Relaxed structures from a DFT study of 1,2,4-triazole adsorbed on amorphous SiO2 with 4.1 F per nm²

They can include metastable forms and reference structures, such as a clean host or a free molecule. Learned potentials proposed many of the starting structures, and made any amorphous part.

A slab (C2F6H9N3O54Si29), relaxed in r2SCAN+rVV10 with the first 34 atoms held:
103
Lattice="12.0481 0 0 -0.1842 12.0409 0 0 0 31" pbc="T T F"
H 6.495 8.504 5
H 1.397 2.37 5.221
H 5.891 4.253 5.189
H 11.44 11.547 5.236
O 0.269 11.591 5.618
O 0.771 2.226 5.933
O 8.161 3.645 6.092
H 10.633 4.226 6.212
Si 6.606 3.958 6.436
Si 6.571 8.685 6.449
Si 0.771 0.764 6.654
O 7.192 10.182 6.744
H 2.94 4.14 6.884
Si 9.444 3.98 7.027
O 5.941 2.668 7.147
O 7.549 7.546 7.092
O 5.076 8.57 7.086
O 2.237 0.405 7.21
O 6.488 5.182 7.481
O 9.145 0.083 7.704
O 11.695 0.874 7.784
O 9.067 5.368 7.81
O 3.884 10.753 7.875
O 9.703 2.679 7.951
Si 7.654 6.183 7.968
Si 7.948 10.878 8
Si 3.326 0.06 8.346
Si 10.2 1.178 8.301
Si 4.285 9.267 8.312
O 8.806 9.659 8.647
O 2.967 8.441 8.835
O 6.863 11.426 9.101
O 5.329 9.28 9.562
O 2.308 11.819 9.685
Si 2.987 4.286 8.338
O 2.996 5.884 8.479
O 4.478 1.157 8.659
Si 5.357 2.517 8.66
O 4.358 3.732 8.99
O 1.768 3.598 9.164
O 7.316 6.465 9.521
Si 2.848 7.024 9.579
O 6.547 2.642 9.765
O 10.309 1.053 9.896
Si 9.195 9.502 10.221
O 1.408 6.806 10.301
O 10.678 10.03 10.487
O 11.734 3.172 10.641
O 4.131 7.038 10.586
Si 1.294 3.289 10.691
O 9.01 7.987 10.75
Si 7.096 11.503 10.708
O 9.065 3.151 10.782
Si 4.971 8.401 10.922
Si 10.438 2.257 10.989
Si 7.606 2.469 10.98
Si 7.669 7.101 10.952
Si 2.019 0.301 11.133
O 7.893 0.885 11.103
O 8.164 10.376 11.102
O 2.028 1.93 11.221
O 0.327 11.851 11.318
O 6.409 7.962 11.524
O 1.688 4.573 11.643
O 5.832 11.322 11.716
Si 1.173 6.112 11.75
Si 11.441 10.637 11.778
O 3.999 9.25 11.891
O 7.994 5.95 12.035
O 11.693 6.119 12.343
O 0.302 9.377 12.272
O 2.744 11.607 12.26
O 10.619 1.65 12.433
O 7.056 2.894 12.45
O 1.914 7.166 12.758
O 10.431 11.21 12.902
Si 3.362 10.284 12.965
Si 1.147 8.499 13.332
Si 5.882 11.422 13.351
Si 8.516 5.735 13.527
Si 10.238 0.606 13.682
F 9.134 4.296 13.672
Si 7.335 2.016 13.8
O 6.178 0.884 13.875
O 8.735 1.261 13.934
Si 11.291 6.533 13.869
O 9.692 6.776 13.937
O 2.284 9.494 13.896
F 7.11 10.57 13.862
O 4.545 10.768 13.944
O 0.025 7.878 14.351
H 9.769 9.417 14.467
F 7.348 5.915 14.553
F 11.367 1.143 14.677
F 11.672 5.368 14.852
F 7.119 2.973 15.028
N 9.554 11.418 15.214
C 9.521 10.096 15.262
C 9.132 11.817 16.447
N 9.098 9.74 16.473
H 9.233 0.811 16.734
H 8.945 8.812 16.831
N 8.843 10.82 17.248

A slab (C2F6H9N3O54Si29), relaxed in r2SCAN+rVV10 with the first 34 atoms held:
103
Lattice="12.0481 0 0 -0.1842 12.0409 0 0 0 31" pbc="T T F"
H 6.495 8.504 5
H 1.397 2.37 5.221
H 5.891 4.253 5.189
H 11.44 11.547 5.236
O 0.269 11.591 5.618
O 0.771 2.226 5.933
O 8.161 3.645 6.092
H 10.633 4.226 6.212
Si 6.606 3.958 6.436
Si 6.571 8.685 6.449
Si 0.771 0.764 6.654
O 7.192 10.182 6.744
H 2.94 4.14 6.884
Si 9.444 3.98 7.027
O 5.941 2.668 7.147
O 7.549 7.546 7.092
O 5.076 8.57 7.086
O 2.237 0.405 7.21
O 6.488 5.182 7.481
O 9.145 0.083 7.704
O 11.695 0.874 7.784
O 9.067 5.368 7.81
O 3.884 10.753 7.875
O 9.703 2.679 7.951
Si 7.654 6.183 7.968
Si 7.948 10.878 8
Si 3.326 0.06 8.346
Si 10.2 1.178 8.301
Si 4.285 9.267 8.312
O 8.806 9.659 8.647
O 2.967 8.441 8.835
O 6.863 11.426 9.101
O 5.329 9.28 9.562
O 2.308 11.819 9.685
Si 3.016 4.294 8.325
O 3.01 5.889 8.469
O 4.469 1.164 8.659
Si 5.36 2.515 8.66
O 4.385 3.749 8.988
O 1.806 3.562 9.118
O 7.311 6.454 9.521
Si 2.84 7.022 9.576
O 6.543 2.62 9.773
O 10.356 1.11 9.903
Si 9.177 9.487 10.226
O 1.396 6.777 10.279
O 11.743 3.299 10.543
O 10.651 10.034 10.523
Si 1.315 3.313 10.644
O 4.12 7.039 10.59
O 9.047 3.199 10.739
O 9.006 7.969 10.736
Si 7.101 11.508 10.709
Si 10.461 2.391 10.899
Si 4.971 8.397 10.92
Si 7.615 2.455 10.972
Si 7.668 7.082 10.957
Si 1.996 0.285 11.132
O 7.967 0.879 11.05
O 8.134 10.351 11.1
O 1.949 1.917 11.208
O 0.317 11.805 11.37
O 6.403 7.943 11.522
O 1.761 4.572 11.587
O 5.847 11.383 11.732
Si 1.223 6.105 11.759
Si 11.384 10.624 11.835
O 4.013 9.271 11.882
O 8.005 5.935 12.035
O 2.745 11.623 12.261
O 10.716 1.871 12.398
O 11.777 6.028 12.41
O 0.166 9.368 12.42
O 7.099 2.837 12.457
O 1.946 7.251 12.67
O 10.332 11.304 12.886
Si 3.36 10.287 12.96
Si 1.135 8.482 13.374
Si 5.895 11.409 13.375
Si 10.232 0.762 13.456
Si 8.564 5.693 13.515
F 9.184 4.244 13.592
Si 7.333 1.973 13.818
H 4.423 5.576 13.831
O 6.174 0.859 13.943
O 8.715 1.113 13.852
Si 11.342 6.447 13.931
O 9.748 6.711 13.922
O 2.267 9.516 13.882
F 7.116 10.542 13.855
O 4.539 10.768 13.943
N 4.244 3.44 13.982
C 3.803 4.721 14.054
C 3.177 2.744 14.331
H 3.11 1.67 14.41
N 2.539 4.859 14.423
O 0.123 7.753 14.423
F 7.393 5.817 14.543
N 2.156 3.576 14.597
F 11.13 0.93 14.742
H 1.213 3.373 14.892
F 11.625 5.245 14.91
F 7.285 2.919 15.059

A slab (C2F6H9N3O54Si29), relaxed in r2SCAN+rVV10 with the first 34 atoms held:
103
Lattice="12.0481 0 0 -0.1842 12.0409 0 0 0 31" pbc="T T F"
H 6.495 8.504 5
H 1.397 2.37 5.221
H 5.891 4.253 5.189
H 11.44 11.547 5.236
O 0.269 11.591 5.618
O 0.771 2.226 5.933
O 8.161 3.645 6.092
H 10.633 4.226 6.212
Si 6.606 3.958 6.436
Si 6.571 8.685 6.449
Si 0.771 0.764 6.654
O 7.192 10.182 6.744
H 2.94 4.14 6.884
Si 9.444 3.98 7.027
O 5.941 2.668 7.147
O 7.549 7.546 7.092
O 5.076 8.57 7.086
O 2.237 0.405 7.21
O 6.488 5.182 7.481
O 9.145 0.083 7.704
O 11.695 0.874 7.784
O 9.067 5.368 7.81
O 3.884 10.753 7.875
O 9.703 2.679 7.951
Si 7.654 6.183 7.968
Si 7.948 10.878 8
Si 3.326 0.06 8.346
Si 10.2 1.178 8.301
Si 4.285 9.267 8.312
O 8.806 9.659 8.647
O 2.967 8.441 8.835
O 6.863 11.426 9.101
O 5.329 9.28 9.562
O 2.308 11.819 9.685
Si 3.013 4.295 8.324
O 3.004 5.889 8.474
O 4.471 1.163 8.659
Si 5.356 2.517 8.658
O 4.383 3.75 8.989
O 1.803 3.548 9.102
O 7.313 6.454 9.521
Si 2.833 7.022 9.583
O 6.542 2.621 9.771
O 10.353 1.113 9.904
Si 9.183 9.491 10.225
O 1.399 6.77 10.298
O 11.748 3.302 10.54
O 10.654 10.043 10.521
Si 1.322 3.312 10.634
O 4.121 7.041 10.59
O 9.048 3.2 10.745
O 9.01 7.973 10.734
Si 7.101 11.506 10.709
Si 10.468 2.395 10.9
Si 4.97 8.399 10.921
Si 7.616 2.456 10.966
Si 7.671 7.089 10.954
Si 2.003 0.288 11.135
O 7.96 0.88 11.062
O 8.138 10.353 11.099
O 1.957 1.918 11.2
O 0.322 11.811 11.376
O 6.404 7.943 11.523
O 1.792 4.569 11.561
O 5.846 11.375 11.728
Si 1.255 6.095 11.79
Si 11.381 10.636 11.837
O 4.021 9.267 11.893
O 8.013 5.942 12.034
O 2.76 11.623 12.25
O 10.723 1.881 12.399
O 0.148 9.381 12.437
O 7.086 2.842 12.453
O 11.818 5.996 12.458
O 1.957 7.297 12.651
O 10.321 11.318 12.878
Si 3.365 10.295 12.965
Si 1.133 8.502 13.376
Si 5.9 11.402 13.371
Si 10.256 0.774 13.465
Si 8.598 5.702 13.502
F 9.189 4.243 13.588
Si 7.352 1.963 13.803
F 7.13 10.546 13.848
O 6.194 0.858 13.924
O 8.743 1.146 13.879
O 9.774 6.717 13.913
O 2.267 9.533 13.887
O 4.553 10.758 13.946
Si 11.374 6.437 13.969
H 4.083 6.507 14.193
N 2.523 5.033 14.273
C 3.757 5.496 14.381
O 0.147 7.756 14.438
F 7.414 5.814 14.534
H 1.838 3.027 14.63
C 2.663 3.722 14.604
F 11.151 0.917 14.748
N 4.58 4.507 14.757
N 3.895 3.353 14.906
H 5.572 4.535 14.942
F 7.22 2.95 15.019
F 11.598 5.272 14.994

A slab (C2F6H9N3O54Si29), relaxed in r2SCAN+rVV10 with the first 34 atoms held:
103
Lattice="12.0481 0 0 -0.1842 12.0409 0 0 0 31" pbc="T T F"
H 6.495 8.504 5
H 1.397 2.37 5.221
H 5.891 4.253 5.189
H 11.44 11.547 5.236
O 0.269 11.591 5.618
O 0.771 2.226 5.933
O 8.161 3.645 6.092
H 10.633 4.226 6.212
Si 6.606 3.958 6.436
Si 6.571 8.685 6.449
Si 0.771 0.764 6.654
O 7.192 10.182 6.744
H 2.94 4.14 6.884
Si 9.444 3.98 7.027
O 5.941 2.668 7.147
O 7.549 7.546 7.092
O 5.076 8.57 7.086
O 2.237 0.405 7.21
O 6.488 5.182 7.481
O 9.145 0.083 7.704
O 11.695 0.874 7.784
O 9.067 5.368 7.81
O 3.884 10.753 7.875
O 9.703 2.679 7.951
Si 7.654 6.183 7.968
Si 7.948 10.878 8
Si 3.326 0.06 8.346
Si 10.2 1.178 8.301
Si 4.285 9.267 8.312
O 8.806 9.659 8.647
O 2.967 8.441 8.835
O 6.863 11.426 9.101
O 5.329 9.28 9.562
O 2.308 11.819 9.685
Si 2.997 4.293 8.327
O 2.968 5.885 8.493
O 4.472 1.164 8.66
Si 5.351 2.521 8.657
O 4.372 3.751 8.986
O 1.786 3.547 9.104
O 7.308 6.459 9.517
Si 2.829 7.03 9.594
O 6.536 2.637 9.774
O 10.35 1.104 9.904
Si 9.192 9.485 10.222
O 1.397 6.82 10.33
O 10.67 10.024 10.51
Si 1.319 3.306 10.641
O 11.746 3.284 10.567
O 4.126 7.039 10.586
O 9.01 7.969 10.734
Si 7.109 11.501 10.706
O 9.052 3.191 10.754
Si 10.465 2.373 10.915
Si 4.973 8.396 10.922
O 7.951 0.882 11.05
Si 7.615 2.458 10.962
Si 7.668 7.086 10.951
Si 2.011 0.288 11.14
O 8.157 10.36 11.099
O 1.977 1.919 11.187
O 0.331 11.805 11.373
O 6.411 7.953 11.52
O 1.777 4.578 11.557
O 5.86 11.36 11.733
Si 1.227 6.096 11.789
Si 11.419 10.602 11.822
O 4.021 9.259 11.896
O 7.988 5.923 12.018
O 2.78 11.614 12.239
O 10.71 1.837 12.409
O 11.782 6.011 12.445
O 0.218 9.34 12.37
O 7.089 2.829 12.458
O 1.961 7.2 12.743
O 10.361 11.259 12.883
Si 3.361 10.284 12.966
Si 1.149 8.472 13.38
Si 5.898 11.391 13.371
Si 10.255 0.711 13.461
Si 8.557 5.704 13.499
F 9.184 4.258 13.589
O 8.718 1.054 13.831
Si 7.371 1.937 13.793
O 6.157 0.868 13.912
Si 11.315 6.477 13.945
O 9.72 6.752 13.878
O 2.274 9.512 13.888
F 7.13 10.56 13.878
O 4.545 10.767 13.949
H 4.191 1.734 14.194
H 4.359 4.304 14.248
N 3.421 2.384 14.261
C 3.45 3.727 14.311
N 2.152 1.936 14.375
O 0.095 7.791 14.418
C 1.472 3.064 14.489
N 2.224 4.197 14.451
F 7.384 5.805 14.528
H 0.401 3.068 14.611
F 11.091 0.877 14.777
F 7.264 2.888 15.032
F 11.537 5.326 14.986
